Relaxed structures: Pm-3m YbHg(100) on Fm-3m Cu(100)

1 cell of YbHg(100) on 2 of Cu(100), with [001] along [001]; the film is strained by −1.9% and −1.9% in the plane and +2.7% along its normal. The learned potential PET-MAD placed the film on the substrate, for up to three pairs of terminations. DFT then relaxed up to 6 Å on each side of the interface, with the rest of the substrate held and the rest of the film rigid, and the same atoms of each slab alone.

The interface (14 Cu, 4 Hg and 4 Yb atoms), relaxed in r2SCAN+rVV10:
22
Lattice="2.5239 2.5239 0 -2.5239 2.5239 0 0 0 40.32" pbc="T T F"
Cu 0 2.523 7.135
Cu 0 5.047 7.135
Cu -1.263 3.784 8.853
Cu 1.261 3.784 8.853
Cu 0.001 0.001 10.631
Cu 0.001 2.525 10.631
Cu -1.262 1.262 12.385
Cu 1.262 1.262 12.385
Cu 0 2.523 14.147
Cu 0 5.047 14.147
Cu -1.262 3.784 15.912
Cu 1.262 3.785 15.918
Cu 0 2.522 17.68
Cu 0 5.046 17.68
Hg -1.262 3.782 19.688
Yb 1.262 3.781 21.497
Hg -1.261 3.78 23.434
Yb 1.263 3.779 25.355
Hg -1.261 3.779 27.222
Yb 1.265 3.779 29.191
Hg -1.259 3.779 31.201
Yb 1.267 3.778 33.074

The strained slab of Pm-3m YbHg(100) alone (4 Hg and 4 Yb atoms), relaxed in r2SCAN+rVV10:
8
Lattice="2.5239 2.5239 0 -2.5239 2.5239 0 0 0 26.88" pbc="T T F"
Hg -1.26 3.77 6.727
Yb 1.264 3.772 8.609
Hg -1.26 3.773 10.547
Yb 1.264 3.773 12.499
Hg -1.26 3.773 14.366
Yb 1.266 3.773 16.334
Hg -1.258 3.773 18.345
Yb 1.268 3.772 20.218

The interface (14 Cu, 4 Hg and 4 Yb atoms), relaxed in r2SCAN+rVV10:
22
Lattice="2.5239 2.5239 0 -2.5239 2.5239 0 0 0 40.32" pbc="T T F"
Cu 0 2.523 6.883
Cu 0 5.047 6.883
Cu -1.263 3.784 8.601
Cu 1.261 3.784 8.601
Cu 0.001 0.001 10.379
Cu 0.001 2.525 10.379
Cu -1.262 1.262 12.133
Cu 1.262 1.262 12.133
Cu 0 0 13.899
Cu 0 2.524 13.899
Cu -1.262 1.262 15.671
Cu 1.262 1.262 15.68
Cu 0 0 17.453
Cu 0.001 2.524 17.453
Yb -1.263 1.267 19.803
Hg 1.261 1.268 21.72
Yb -1.262 1.268 23.634
Hg 1.261 1.268 25.572
Yb -1.263 1.268 27.439
Hg 1.262 1.27 29.409
Yb -1.261 1.266 31.338
Hg 1.262 1.262 33.273

The strained slab of Pm-3m YbHg(100) alone (4 Hg and 4 Yb atoms), relaxed in r2SCAN+rVV10:
8
Lattice="2.5239 2.5239 0 -2.5239 2.5239 0 0 0 26.88" pbc="T T F"
Yb -1.264 1.272 6.819
Hg 1.26 1.272 8.619
Yb -1.264 1.272 10.59
Hg 1.259 1.272 12.524
Yb -1.265 1.272 14.391
Hg 1.26 1.274 16.36
Yb -1.263 1.27 18.29
Hg 1.26 1.266 20.224
